Relaxed point defects in TlGaK2Te4 (I-42m)

Each is one defect in a periodic cell, named by the atoms that it adds and removes. Nearby atoms may have rearranged, and its site needn't be the most stable one. Unless it was free, the lattice is the bulk crystal's, which may come from another functional.

Te in place of one K atom (Ga6K11Te25Tl6, charge +3), relaxed in r2SCAN+rVV10:
48
Lattice="-8.5499 -8.5499 0 -8.5499 8.5499 0 -4.275 4.275 -10.8481" pbc="T T T"
Te -13.112 0.984 -10.783
K -8.329 4.31 -10.804
Tl -12.876 4.959 -10.786
Ga -8.545 8.534 -10.82
Te -15.317 -1.238 -9.3
Te -18.577 1.511 -9.299
Te -10.129 1.453 -9.294
Te -15.664 7.06 -9.201
Te -11.357 -2.788 -8.86
Te -5.725 2.768 -8.901
Te -14.136 2.92 -8.883
Te -11.052 5.804 -8.767
Tl -17.032 0.115 -7.285
Ga -4.221 4.201 -7.254
K -12.817 8.52 -7.284
Tl -8.654 -0.114 -7.186
K -12.747 -0.039 -7.163
K -17.238 4.17 -7.249
Ga -12.404 4.196 -7.17
K -8.415 4.029 -7.129
Te -14.294 5.565 -5.937
Te -5.708 5.689 -5.614
Te -2.787 2.65 -5.543
Te -9.89 6.966 -5.433
Te -11.22 2.699 -5.347
Te -10.121 -1.634 -5.222
Te -15.549 1.456 -5.248
Te -7.057 1.213 -5.116
K -4.192 -0.249 -3.697
Tl -4.385 4.052 -3.688
Ga -8.467 8.44 -3.676
K -8.557 -4.368 -3.605
K -12.93 -0.078 -3.621
Ga -8.756 -0.106 -3.586
Tl -13.032 4.247 -3.646
K -8.442 4.291 -3.598
Te -1.503 1.399 -2.174
Te -10.186 1.599 -2.133
Te -7.05 7.033 -1.876
Te -7.276 -1.457 -1.687
Te -11.449 5.694 -1.693
Te -11.302 -2.783 -1.585
Te -5.727 2.712 -1.562
Te -14.535 2.855 -1.62
Ga -12.892 4.209 -0.062
Tl -8.612 -8.41 -0.035
K -12.939 0.102 -0.039
K -8.615 4.443 -0.032

Te in place of one K atom (Ga6K11Te25Tl6, charge -1), loosely relaxed in r2SCAN+rVV10:
48
Lattice="-8.5499 -8.5499 0 -8.5499 8.5499 0 -4.275 4.275 -10.8481" pbc="T T T"
K -16.985 4.215 -10.826
K -8.443 4.296 -10.776
Ga -17.035 8.465 -10.792
Tl -12.985 4.534 -10.616
Te -15.415 -1.383 -9.375
Te -18.538 1.452 -9.415
Te -10 1.444 -9.252
Te -15.566 7.036 -9.079
Te -5.694 2.751 -8.984
Te -11.236 -2.864 -8.936
Te -11.22 5.808 -8.721
Te -14.309 2.972 -8.595
K -12.718 0.074 -7.517
Tl -17.039 0.077 -7.37
Ga -12.773 -4.321 -7.321
Tl -8.525 0.09 -7.151
K -8.526 4.074 -7.211
K -12.795 8.608 -7.221
K -17.163 4.272 -7.145
Ga -12.748 4.398 -7.059
Te -14.414 -2.663 -6.086
Te -2.87 2.788 -5.547
Te -14.315 5.848 -5.478
Te -11.331 2.802 -5.438
Te -9.952 7.021 -5.418
Te -10.041 -1.555 -5.258
Te -15.568 1.433 -5.277
Te -7.03 1.389 -5.011
K -12.865 -0.088 -3.71
Tl -4.594 4.506 -3.723
Ga -8.513 8.442 -3.69
K -8.556 -4.42 -3.59
K -4.225 -0.084 -3.594
K -8.507 4.324 -3.609
Ga -8.646 -0.15 -3.517
Tl -12.894 4.288 -3.511
Te -1.505 1.404 -2.163
Te -10.09 1.475 -2.015
Te -15.581 -1.505 -1.942
Te -11.26 -2.901 -1.727
Te -7.305 -1.677 -1.584
Te -5.861 2.566 -1.618
Te -14.254 2.714 -1.57
Te -11.319 5.738 -1.581
Te -8.858 -3.714 -0.227
Ga -4.284 4.127 -0.178
Tl -8.572 -8.408 -0.075
K -8.542 4.237 0.001

Te in place of one K atom (Ga6K11Te25Tl6, charge +2, atomic moments summing to 0.6 μB), loosely relaxed in r2SCAN+rVV10:
48
Lattice="-8.5499 -8.5499 0 -8.5499 8.5499 0 -4.275 4.275 -10.8481" pbc="T T T"
K -8.383 4.29 -10.831
Tl -12.921 4.932 -10.786
Te -13.261 0.97 -10.647
Te -15.373 -1.215 -9.313
Te -18.587 1.514 -9.327
Te -10.017 1.456 -9.229
Te -15.616 7.021 -9.167
Te -11.326 -2.825 -8.889
Te -5.73 2.764 -8.935
Te -14.161 2.911 -8.813
Te -11.081 5.79 -8.774
Tl -17.087 0.139 -7.277
Ga -4.219 4.189 -7.287
K -12.817 8.541 -7.285
Tl -8.581 -0.052 -7.183
K -12.662 -0.047 -7.212
K -8.44 4.018 -7.155
K -17.221 4.192 -7.206
Ga -12.413 4.224 -7.133
Te -14.27 5.614 -5.848
Te -5.766 5.727 -5.753
Te -2.824 2.675 -5.542
Te -9.918 6.989 -5.398
Te -11.21 2.693 -5.343
Te -10.04 -1.617 -5.232
Te -15.557 1.449 -5.244
Te -7.025 1.254 -5.105
K -4.241 -0.242 -3.673
K -12.923 -0.123 -3.653
Tl -4.438 4.173 -3.726
Ga -8.493 8.453 -3.663
Ga -8.666 -0.132 -3.555
Tl -12.993 4.243 -3.606
K -8.439 4.313 -3.616
K -8.525 -4.355 -3.534
Te -1.54 1.419 -2.175
Te -10.172 1.574 -2.173
Te -7.063 7.047 -1.882
Te -11.378 -2.856 -1.742
Te -11.409 5.699 -1.678
Te -7.281 -1.517 -1.62
Te -5.771 2.691 -1.62
Te -14.437 2.806 -1.599
Tl -8.632 -8.391 -0.05
Ga -4.316 4.257 -0.058
K -12.874 0.045 -0.046
Ga -12.842 4.205 -0.019
K -8.604 4.408 -0.042

Te in place of one Ga atom (Ga5K12Te25Tl6, charge +1), loosely relaxed in r2SCAN+rVV10:
48
Lattice="-8.5499 -8.5499 0 -8.5499 8.5499 0 -4.275 4.275 -10.8481" pbc="T T T"
K -16.922 4.26 -10.832
K -8.628 4.351 -10.846
K -12.794 8.402 -10.84
Ga -8.527 -0.018 -10.686
Tl -12.896 4.367 -10.739
Te -18.636 1.541 -9.361
Te -11.204 -2.633 -9.292
Te -15.613 -1.482 -9.221
Te -10.066 1.52 -9.178
Te -5.861 2.666 -9.138
Te -15.619 7.095 -8.979
Te -14.305 2.785 -8.793
Te -11.332 5.746 -8.767
Te -12.688 -4.295 -7.402
Tl -17.175 0.077 -7.367
K -12.732 0 -7.241
K -8.55 4.175 -7.223
K -17.176 4.305 -7.208
K -12.834 8.611 -7.191
Tl -8.64 0.097 -7.094
Ga -12.812 4.243 -7.138
Te -14.342 5.786 -5.627
Te -5.816 5.81 -5.613
Te -15.569 1.462 -5.41
Te -11.363 2.791 -5.442
Te -10.029 7.008 -5.433
Te -10.035 -1.508 -5.153
Te -7.045 1.47 -5.129
Te -2.591 2.577 -5.139
Ga -8.502 8.476 -3.855
Tl -12.861 -4.23 -3.607
K -8.325 -4.222 -3.589
K -4.336 -0.234 -3.589
K -12.822 0.089 -3.591
K -8.663 4.254 -3.597
Ga -8.53 -0.038 -3.511
Tl -12.913 4.346 -3.492
Te -1.572 1.551 -2.458
Te -7.043 7.01 -2.205
Te -10.053 1.496 -1.973
Te -7.078 -1.468 -1.785
Te -11.333 -2.78 -1.68
Te -5.763 2.787 -1.688
Te -14.317 2.75 -1.41
Te -11.306 5.76 -1.412
Tl -8.656 8.61 -0.327
Ga -4.264 4.265 -0.057
K -8.636 -4.164 -0.003

Te in place of one Tl atom (Ga6K12Te25Tl5, charge +1), loosely relaxed in r2SCAN+rVV10:
48
Lattice="-8.5499 -8.5499 0 -8.5499 8.5499 0 -4.275 4.275 -10.8481" pbc="T T T"
Te -4.295 4.29 -10.817
K -12.846 8.43 -10.844
Te -10.043 1.493 -9.305
Te -10.047 10.045 -9.301
Te -15.624 7.077 -9.11
Te -7.067 7.061 -9.132
Te -14.292 2.772 -8.893
Te -11.318 5.735 -8.874
Te -11.306 -2.76 -8.8
Te -5.777 2.765 -8.793
Tl -17.158 0.067 -7.24
K -12.816 0.067 -7.218
Tl -8.62 0.09 -7.232
K -17.079 4.215 -7.222
Ga -12.794 4.232 -7.247
K -8.615 4.26 -7.217
K -12.763 8.525 -7.221
Ga -12.795 -4.29 -7.144
Te -14.338 -2.757 -5.65
Te -14.313 5.759 -5.687
Te -11.326 -5.771 -5.5
Te -11.352 2.795 -5.508
Te -10.029 -1.509 -5.298
Te -7.03 1.479 -5.275
Te -10.028 7.041 -5.257
Te -15.594 1.467 -5.232
Ga -8.533 8.515 -3.672
Tl -12.885 -4.198 -3.608
K -8.474 -4.222 -3.633
K -4.329 -0.081 -3.63
K -12.802 -0.016 -3.629
Ga -8.51 -0.045 -3.648
K -8.54 4.249 -3.632
Tl -12.888 4.347 -3.613
Te -10.034 1.478 -2.082
Te -1.511 1.508 -2.107
Te -7.041 7.032 -1.956
Te -7.075 -1.483 -1.902
Te -5.738 2.778 -1.657
Te -11.321 -2.813 -1.635
Te -14.288 2.763 -1.64
Te -11.307 5.733 -1.628
K -8.562 -4.261 -0.008
K -12.717 0.027 0
K -4.289 0.011 -0.011
Tl -8.609 0.068 -0.009
Ga -12.79 4.233 -0.004
Ga -4.245 4.232 -0.007

K in place of one Te atom (Ga6K13Te23Tl6, charge +1), relaxed in r2SCAN+rVV10:
48
Lattice="-8.5499 -8.5499 0 -8.5499 8.5499 0 -4.275 4.275 -10.8481" pbc="T T T"
Tl -12.419 -3.8 -10.847
Ga -17.147 8.449 -10.834
Te -10.182 1.366 -9.259
Te -18.563 1.57 -9.321
Te -15.576 -1.43 -9.158
Te -5.839 2.676 -9.116
Te -15.847 6.917 -9.051
Te -14.226 2.854 -8.998
Te -11.271 5.807 -8.862
K -11.049 -2.602 -8.074
K -8.591 4.22 -7.314
Ga -12.768 4.279 -7.257
K -12.868 8.499 -7.313
Tl -17.17 0.074 -7.248
Tl -8.589 0.165 -7.18
K -13.02 0.309 -7.165
K -16.851 3.931 -7.133
Ga -4.931 3.521 -6.93
Te -14.261 -2.783 -5.866
Te -14.327 5.759 -5.685
Te -2.849 2.73 -5.608
Te -11.339 2.829 -5.517
Te -10.044 7.012 -5.351
Te -6.987 1.523 -5.259
Te -9.968 -1.431 -5.164
Te -15.629 1.393 -5.181
Tl -12.87 -4.145 -3.659
K -8.526 4.35 -3.672
K -8.504 -4.289 -3.615
K -4.236 -0.103 -3.65
K -12.841 -0.019 -3.614
Tl -12.903 4.34 -3.597
Ga -8.602 8.435 -3.57
Ga -8.457 0.027 -3.55
Te -1.553 1.466 -2.128
Te -10.004 1.572 -2.079
Te -7.06 6.992 -1.994
Te -7.019 -1.444 -1.887
Te -11.275 -2.775 -1.723
Te -5.702 2.831 -1.687
Te -14.343 2.719 -1.645
Te -11.368 5.677 -1.559
K -12.684 -0.061 -0.16
K -8.651 -4.265 -0.144
Ga -12.754 -4.24 -0.05
K -4.196 0.05 -0.047
Tl -8.505 0.2 -0.036
K -8.533 4.264 -0.042

K in place of one Te atom (Ga6K13Te23Tl6, charge +3), relaxed in r2SCAN+rVV10:
48
Lattice="-8.5499 -8.5499 0 -8.5499 8.5499 0 -4.275 4.275 -10.8481" pbc="T T T"
K -12.766 8.449 -10.832
Ga -17.057 8.52 -10.839
Te -10.116 1.451 -9.338
Te -18.513 1.61 -9.299
Te -15.531 -1.434 -9.133
Te -15.689 7.013 -9.088
Te -14.195 2.844 -8.986
Te -11.248 5.82 -8.918
Te -5.941 2.573 -8.833
K -11.726 -3.439 -8.384
Tl -8.607 0.149 -7.297
Ga -12.73 4.311 -7.298
K -8.644 4.367 -7.253
K -12.625 8.512 -7.267
Tl -17.113 0.108 -7.234
K -12.853 0.256 -7.192
K -16.854 4.103 -7.181
Ga -5.205 3.318 -6.415
Te -14.271 5.857 -5.75
Te -14.281 -2.758 -5.736
Te -2.807 2.79 -5.524
Te -11.293 2.888 -5.533
Te -9.955 -1.441 -5.318
Te -7.02 1.579 -5.338
Te -9.962 7.094 -5.255
Te -15.528 1.502 -5.231
K -4.265 0.006 -3.661
Tl -12.904 4.399 -3.703
K -8.417 -4.196 -3.639
Tl -12.777 -4.037 -3.557
Ga -17.023 0.032 -3.645
K -12.744 0.058 -3.634
K -8.411 4.411 -3.616
Ga -8.547 -0.099 -3.533
Te -10.075 -7.012 -2.098
Te -9.946 1.594 -2.138
Te -6.992 -1.446 -1.924
Te -15.559 -1.379 -1.842
Te -14.224 2.815 -1.673
Te -5.648 2.894 -1.665
Te -11.197 -2.707 -1.637
Te -11.266 5.735 -1.605
Tl -9.334 7.943 -0.442
K -8.557 -4.264 -0.129
K -12.568 0.048 -0.118
Tl -8.52 0.18 -0.053
Ga -12.692 -4.219 -0.012
K -4.35 0.072 -0.003

K in place of one Te atom (Ga6K13Te23Tl6, charge +2, atomic moments summing to 0.6 μB), relaxed in r2SCAN+rVV10:
48
Lattice="-8.5499 -8.5499 0 -8.5499 8.5499 0 -4.275 4.275 -10.8481" pbc="T T T"
Te -10.128 1.447 -9.362
Te -18.538 1.609 -9.283
Te -15.558 -1.43 -9.14
Te -15.728 6.989 -9.127
Te -5.81 2.721 -9.01
Te -14.195 2.844 -9.005
Te -11.258 5.818 -8.903
K -11.483 -3.22 -7.898
Tl -8.612 0.144 -7.327
Ga -12.739 4.293 -7.282
K -8.648 4.277 -7.316
K -12.76 8.491 -7.317
Tl -17.14 0.087 -7.231
K -12.915 0.261 -7.198
K -16.801 4.02 -7.168
Ga -5.221 3.291 -6.56
Te -5.776 5.738 -5.738
Te -14.285 5.799 -5.716
Te -2.883 2.705 -5.501
Te -11.316 2.841 -5.537
Te -7.028 1.528 -5.363
Te -9.949 -1.429 -5.298
Te -10.017 7.05 -5.307
Te -15.569 1.437 -5.214
K -4.284 -0.074 -3.656
K -8.5 4.36 -3.658
K -8.442 -4.231 -3.638
Tl -12.833 -4.105 -3.565
K -12.796 -0.005 -3.632
Ga -8.516 -0.042 -3.552
Tl -12.868 4.377 -3.641
Ga -8.539 8.498 -3.619
Te -1.552 1.528 -2.177
Te -9.989 1.581 -2.127
Te -15.585 -1.491 -1.955
Te -7.016 -1.438 -1.919
Te -11.234 -2.734 -1.666
Te -14.287 2.744 -1.675
Te -5.691 2.871 -1.629
Te -11.322 5.736 -1.629
Tl -8.495 -8.303 -0.102
K -8.594 -4.276 -0.135
K -12.65 0.002 -0.141
K -4.214 0.065 -0.052
Tl -8.522 0.207 -0.052
Ga -12.81 4.219 -0.051
Ga -12.725 -4.209 -0.005
K -8.53 4.281 -0.027

K in place of one Tl atom (Ga6K13Te24Tl5, charge -1, atomic moments summing to 0.6 μB), relaxed in r2SCAN+rVV10:
48
Lattice="-8.5499 -8.5499 0 -8.5499 8.5499 0 -4.275 4.275 -10.8481" pbc="T T T"
K -12.821 0.016 -10.818
K -17.113 4.287 -10.835
K -8.515 4.281 -10.835
Tl -12.905 4.391 -10.785
Ga -17.076 8.52 -10.791
K -12.84 8.59 -10.843
Te -10.038 10.037 -9.362
Te -15.573 -1.517 -9.229
Te -10.034 1.502 -9.236
Te -15.617 7.074 -9.087
Te -14.286 2.769 -8.843
Te -11.307 5.738 -8.808
Te -5.825 2.642 -8.661
Te -11.145 -2.698 -8.596
Ga -12.848 -4.243 -7.37
Tl -17.151 0.055 -7.326
K -12.756 -0.006 -7.2
K -17.102 4.197 -7.192
Ga -12.772 4.207 -7.198
K -8.531 4.189 -7.201
K -12.781 8.569 -7.202
Tl -8.6 0.066 -7.141
Te -14.318 -2.778 -5.698
Te -14.309 5.748 -5.674
Te -11.343 2.77 -5.457
Te -2.782 2.768 -5.474
Te -15.563 1.43 -5.36
Te -10.012 7.001 -5.402
Te -9.996 -1.507 -5.151
Te -7.035 1.447 -5.135
Tl -4.374 4.37 -3.657
Ga -8.5 8.46 -3.724
K -8.392 -4.217 -3.635
K -4.346 -0.184 -3.647
K -12.84 -0.032 -3.616
Tl -12.897 4.327 -3.563
K -8.541 4.272 -3.632
Ga -8.528 -0.03 -3.534
Te -1.653 1.62 -2.623
Te -7.022 6.977 -2.158
Te -10.068 1.517 -1.991
Te -7.069 -1.473 -1.785
Te -11.307 -2.819 -1.668
Te -5.741 2.755 -1.675
Te -14.321 2.768 -1.577
Te -11.328 5.749 -1.59
K -8.699 -8.296 -0.077
Ga -4.233 4.222 -0.06

Ga in place of one Te atom (Ga7K12Te23Tl6, charge +1), loosely relaxed in r2SCAN+rVV10:
48
Lattice="-8.5499 -8.5499 0 -8.5499 8.5499 0 -4.275 4.275 -10.8481" pbc="T T T"
Tl -12.88 4.437 -10.831
Te -10.055 1.498 -9.278
Te -18.608 1.59 -9.29
Te -15.584 -1.394 -9.137
Te -15.683 7.061 -9.117
Te -5.675 2.81 -9.014
Te -14.277 2.821 -8.886
Te -11.29 5.794 -8.867
Ga -11.562 -4.461 -8.676
K -8.577 4.227 -7.281
K -12.82 8.544 -7.267
K -12.762 0.025 -7.224
Tl -17.149 0.126 -7.227
Tl -8.592 0.11 -7.21
K -17.056 4.267 -7.154
Ga -12.763 4.269 -7.245
Ga -4.742 3.665 -6.751
Te -14.302 5.779 -5.688
Te -5.798 5.759 -5.665
Te -11.339 2.802 -5.518
Te -10.038 7.037 -5.371
Te -15.575 1.486 -5.274
Te -2.784 2.665 -5.285
Te -10 -1.469 -5.243
Te -7.01 1.506 -5.248
Ga -8.548 8.495 -3.689
K -8.411 -4.188 -3.612
K -4.319 -0.137 -3.639
K -12.834 0.025 -3.616
Ga -8.51 0.003 -3.596
K -8.542 4.338 -3.646
Tl -12.856 4.367 -3.622
Tl -12.883 -4.092 -3.524
Te -1.6 1.586 -2.333
Te -10.023 1.556 -2.072
Te -15.628 -1.468 -2.03
Te -7.055 -1.404 -1.863
Te -11.27 -2.704 -1.622
Te -14.313 2.801 -1.634
Te -5.731 2.854 -1.599
Te -11.326 5.759 -1.618
Tl -8.275 -7.869 -0.252
K -8.575 -4.173 -0.056
K -12.739 0.049 -0.064
Ga -12.721 -4.25 -0.04
K -4.17 0.085 -0.043
Ga -12.809 4.266 -0.002
K -8.564 4.292 -0.033

Ga in place of one Te atom (Ga7K12Te23Tl6, charge +3), loosely relaxed in r2SCAN+rVV10:
48
Lattice="-8.5499 -8.5499 0 -8.5499 8.5499 0 -4.275 4.275 -10.8481" pbc="T T T"
Tl -12.809 4.38 -10.786
Tl -20.5 5.05 -10.768
Ga -17.016 8.548 -10.79
Te -18.409 1.512 -9.54
Te -9.998 1.532 -9.258
Te -15.585 -1.412 -9.153
Te -15.632 7.051 -9.08
Te -5.794 2.696 -9.02
Te -14.238 2.815 -8.843
Te -11.309 5.832 -8.836
Ga -11.791 11.653 -8.705
Tl -17.185 0.136 -7.262
K -8.772 4.272 -7.269
K -17.008 4.366 -7.26
K -12.673 0.047 -7.243
Tl -8.568 0.109 -7.222
Ga -12.798 4.328 -7.197
K -12.888 8.445 -7.235
Ga -5.42 3.421 -6.49
Te -11.431 -5.596 -6.118
Te -5.987 5.884 -5.913
Te -14.338 5.81 -5.606
Te -11.378 2.837 -5.493
Te -15.581 1.474 -5.3
Te -6.996 1.565 -5.272
Te -10.074 7.178 -5.3
Te -9.937 -1.41 -5.206
K -8.712 4.38 -3.678
K -8.472 -4.337 -3.632
Ga -17.052 0.001 -3.639
K -4.162 0.058 -3.608
K -12.802 0.219 -3.601
Tl -12.842 4.437 -3.589
Ga -8.538 -0.041 -3.458
Tl -13.65 -3.322 -3.289
Te -9.962 1.576 -2.006
Te -11.234 -2.791 -1.854
Te -6.978 -1.406 -1.864
Te -5.658 2.797 -1.855
Te -7.057 7.043 -1.926
Te -9.814 -7.12 -1.848
Te -11.3 5.765 -1.585
Te -14.252 2.793 -1.525
Ga -12.525 -4.485 -0.313
K -8.547 -4.076 -0.051
K -12.478 -0.001 -0.091
K -4.186 0.079 -0.024
K -8.486 4.15 -0.045

Ga in place of one Te atom (Ga7K12Te23Tl6, charge -1), relaxed in r2SCAN+rVV10:
48
Lattice="-8.5499 -8.5499 0 -8.5499 8.5499 0 -4.275 4.275 -10.8481" pbc="T T T"
Ga -17.033 0.021 -10.828
Tl -12.382 -3.739 -10.58
Te -10.192 1.554 -9.614
Te -18.583 1.585 -9.274
Te -15.658 6.96 -9.276
Te -15.558 -1.457 -9.071
Te -5.795 2.696 -9.084
Te -14.248 2.82 -8.937
Te -11.29 5.775 -8.932
Ga -11.718 -3.334 -7.284
K -12.669 0.169 -7.318
Tl -8.438 0.405 -7.325
K -8.65 4.185 -7.349
K -16.981 4.256 -7.276
Ga -12.77 4.291 -7.274
K -12.776 8.505 -7.325
Tl -17.113 0.171 -7.217
Ga -5.338 3.163 -6.596
Te -14.295 -2.779 -5.915
Te -14.305 5.829 -5.732
Te -11.318 2.849 -5.552
Te -2.876 2.86 -5.552
Te -10.04 -1.535 -5.4
Te -9.961 7.097 -5.295
Te -15.545 1.495 -5.214
Te -6.828 1.679 -4.926
K -12.797 -0.051 -3.67
K -8.548 -4.241 -3.649
Ga -8.56 -0.178 -3.641
K -4.179 -0.082 -3.59
Tl -12.881 4.414 -3.64
K -8.552 4.401 -3.611
Tl -12.965 -3.972 -3.516
Ga -17.041 -0.015 -3.523
Te -10.032 1.509 -2.154
Te -10.045 -7.028 -2.105
Te -15.551 -1.507 -1.943
Te -7.018 -1.513 -1.876
Te -14.29 2.756 -1.733
Te -11.234 -2.75 -1.551
Te -5.703 2.801 -1.601
Te -11.289 5.739 -1.646
K -8.596 -4.406 -0.115
K -12.766 0.014 -0.13
Tl -8.599 0.134 -0.079
K -4.107 0.061 -0.054
Ga -12.804 4.217 -0.037
K -8.551 4.248 -0.041

Ga in place of one Te atom (Ga7K12Te23Tl6, charge +2, atomic moments summing to 0.6 μB), loosely relaxed in r2SCAN+rVV10:
48
Lattice="-8.5499 -8.5499 0 -8.5499 8.5499 0 -4.275 4.275 -10.8481" pbc="T T T"
Tl -12.217 -3.384 -10.726
Te -18.462 1.411 -9.373
Te -10.017 1.533 -9.359
Te -15.515 -1.475 -9.156
Te -15.641 7.055 -9.154
Te -14.262 2.826 -8.908
Te -5.617 2.777 -8.929
Te -11.275 5.785 -8.915
Ga -20.124 3.395 -8.372
K -12.716 0.078 -7.281
Tl -8.579 0.125 -7.318
K -8.666 4.248 -7.319
Ga -12.774 4.311 -7.272
K -12.753 8.441 -7.311
Tl -17.11 0.035 -7.223
K -16.99 4.303 -7.232
Ga -5.267 3.332 -6.367
Te -5.869 5.813 -5.821
Te -2.824 2.718 -5.716
Te -14.309 5.828 -5.705
Te -11.343 2.844 -5.563
Te -9.952 -1.382 -5.271
Te -15.578 1.46 -5.282
Te -7.045 1.536 -5.3
Te -10.021 7.08 -5.287
K -8.534 -4.277 -3.673
K -4.235 0.014 -3.663
Tl -12.851 4.432 -3.672
K -8.66 4.352 -3.666
Ga -17.084 0 -3.612
K -12.799 0.197 -3.645
Ga -8.565 -0.026 -3.507
Tl -13.677 -3.315 -3.163
Te -9.98 -7.033 -2.051
Te -10.013 1.577 -2.035
Te -7.005 -1.41 -1.915
Te -11.279 -2.744 -1.751
Te -7.104 7.102 -1.843
Te -14.267 2.838 -1.68
Te -5.689 2.824 -1.745
Te -11.292 5.766 -1.658
Ga -12.577 -4.419 -0.167
K -8.557 -4.096 -0.124
K -12.685 0.003 -0.067
K -4.089 0.039 -0.069
Tl -8.57 0.12 -0.002
K -8.533 4.242 -0.032
Ga -12.754 4.267 -0.05

Ga in place of one K atom (Ga7K11Te24Tl6, charge +2), relaxed in r2SCAN+rVV10:
48
Lattice="-8.5499 -8.5499 0 -8.5499 8.5499 0 -4.275 4.275 -10.8481" pbc="T T T"
Tl -12.927 -4.125 -10.817
Ga -8.42 0.097 -10.789
Ga -11.716 1.387 -10.823
Ga -8.465 8.459 -10.825
Te -13.867 2.468 -9.361
Te -15.584 6.963 -9.256
Te -9.998 9.974 -9.282
Te -15.555 -1.511 -9.115
Te -9.749 1.648 -9.067
Te -5.751 2.737 -8.874
Te -11.284 -2.912 -8.796
Te -11.279 5.699 -8.787
K -12.79 -0.137 -7.358
Ga -12.709 4 -7.327
K -17.197 3.911 -7.241
Ga -4.25 4.151 -7.195
K -12.777 8.516 -7.236
Tl -8.607 8.482 -7.224
Tl -8.439 -0.365 -7.119
K -8.507 4.262 -7.14
Te -14.428 5.541 -5.968
Te -5.771 5.705 -5.675
Te -2.848 2.694 -5.452
Te -11.456 2.65 -5.362
Te -10.14 -1.677 -5.26
Te -10.082 6.946 -5.268
Te -7.143 1.322 -5.187
Te -15.65 1.383 -5.224
K -12.969 -0.237 -3.71
Ga -8.847 -0.029 -3.673
K -4.232 -0.027 -3.656
Tl -12.881 -4.217 -3.584
Tl -13.167 4.34 -3.64
K -8.447 4.299 -3.61
Ga -8.597 8.46 -3.614
K -8.639 -4.319 -3.542
Te -10.311 1.607 -2.196
Te -1.529 1.468 -2.072
Te -7.038 -1.177 -1.945
Te -7.113 7.098 -1.871
Te -11.402 5.714 -1.764
Te -11.279 -2.852 -1.62
Te -5.761 2.77 -1.618
Te -6.292 -5.21 -1.147
K -12.954 -0.023 -0.084
Tl -8.672 0.587 -0.074
K -4.117 0.086 -0.019
K -8.534 4.428 -0.026

Tl in place of one Te atom (Ga6K12Te23Tl7, charge +1), loosely relaxed in r2SCAN+rVV10:
48
Lattice="-8.5499 -8.5499 0 -8.5499 8.5499 0 -4.275 4.275 -10.8481" pbc="T T T"
Ga -17.008 0.048 -10.833
Te -10.069 1.491 -9.354
Te -18.559 1.594 -9.253
Te -15.667 7.04 -9.165
Te -15.558 -1.42 -9.131
Te -5.656 2.834 -9.002
Te -14.231 2.821 -8.939
Te -11.272 5.793 -8.913
Tl -11.607 -3.948 -8.132
Tl -8.609 0.096 -7.322
Ga -12.74 4.277 -7.272
K -8.618 4.269 -7.328
K -12.759 8.502 -7.318
Tl -17.13 0.095 -7.222
K -12.804 0.064 -7.24
K -16.902 4.16 -7.157
Ga -5.207 3.268 -6.501
Te -5.791 5.708 -5.703
Te -14.278 5.798 -5.72
Te -11.315 2.801 -5.554
Te -2.872 2.654 -5.356
Te -9.968 -1.466 -5.303
Te -7.043 1.493 -5.33
Te -10.024 7.034 -5.346
Te -15.563 1.451 -5.246
K -4.318 -0.124 -3.651
Tl -12.834 4.372 -3.665
K -8.437 -4.228 -3.627
Ga -8.554 -0.059 -3.561
K -12.832 -0.017 -3.626
K -8.488 4.376 -3.648
Ga -8.566 8.508 -3.63
Tl -12.863 -4.079 -3.519
Te -1.623 1.577 -2.302
Te -10.02 1.569 -2.118
Te -15.626 -1.438 -1.965
Te -7.041 -1.425 -1.894
Te -14.293 2.808 -1.695
Te -11.307 5.759 -1.654
Te -11.263 -2.708 -1.615
Te -5.716 2.871 -1.593
Tl -8.21 -7.772 -0.19
K -8.587 -4.226 -0.091
K -12.771 0.036 -0.085
K -4.114 0.093 -0.061
Ga -12.789 4.258 -0.059
Tl -8.589 0.182 -0.024
K -8.533 4.357 -0.035

Tl in place of one Te atom (Ga6K12Te23Tl7, charge +3), relaxed in r2SCAN+rVV10:
48
Lattice="-8.5499 -8.5499 0 -8.5499 8.5499 0 -4.275 4.275 -10.8481" pbc="T T T"
Ga -16.972 0.05 -10.834
Te -10.078 1.477 -9.371
Te -18.533 1.598 -9.301
Te -15.526 -1.453 -9.13
Te -15.617 7.066 -9.132
Te -14.223 2.83 -8.968
Te -11.259 5.806 -8.941
Te -5.844 2.664 -8.839
Tl -11.928 -3.555 -7.991
Tl -17.108 0.114 -7.264
Tl -8.606 0.118 -7.349
K -12.794 0.184 -7.256
Ga -12.738 4.303 -7.301
K -8.649 4.356 -7.287
K -12.625 8.509 -7.293
K -16.936 4.203 -7.242
Ga -5.287 3.242 -6.293
Te -14.266 5.856 -5.757
Te -14.284 -2.768 -5.712
Te -11.288 2.874 -5.561
Te -2.816 2.802 -5.518
Te -9.949 -1.454 -5.341
Te -15.521 1.515 -5.292
Te -7.082 1.562 -5.329
Te -9.965 7.105 -5.292
Ga -17.01 0.037 -3.702
K -4.309 -0.024 -3.672
K -12.741 0.085 -3.656
Tl -12.84 4.432 -3.713
K -8.366 -4.206 -3.646
K -8.479 4.402 -3.616
Tl -12.751 -3.995 -3.499
Ga -8.595 -0.172 -3.482
Te -10.079 -7.013 -2.164
Te -9.969 1.572 -2.134
Te -7.004 -1.475 -1.892
Te -15.533 -1.376 -1.908
Te -14.186 2.829 -1.724
Te -5.643 2.898 -1.663
Te -11.168 -2.698 -1.57
Te -11.25 5.788 -1.626
Tl -9.171 8.099 -0.401
K -8.509 -4.393 -0.095
K -12.683 0.085 -0.078
K -4.306 0.086 -0.027
Tl -8.558 0.159 -0.035
K -8.481 4.208 -0.015
Ga -12.748 4.264 -0.039
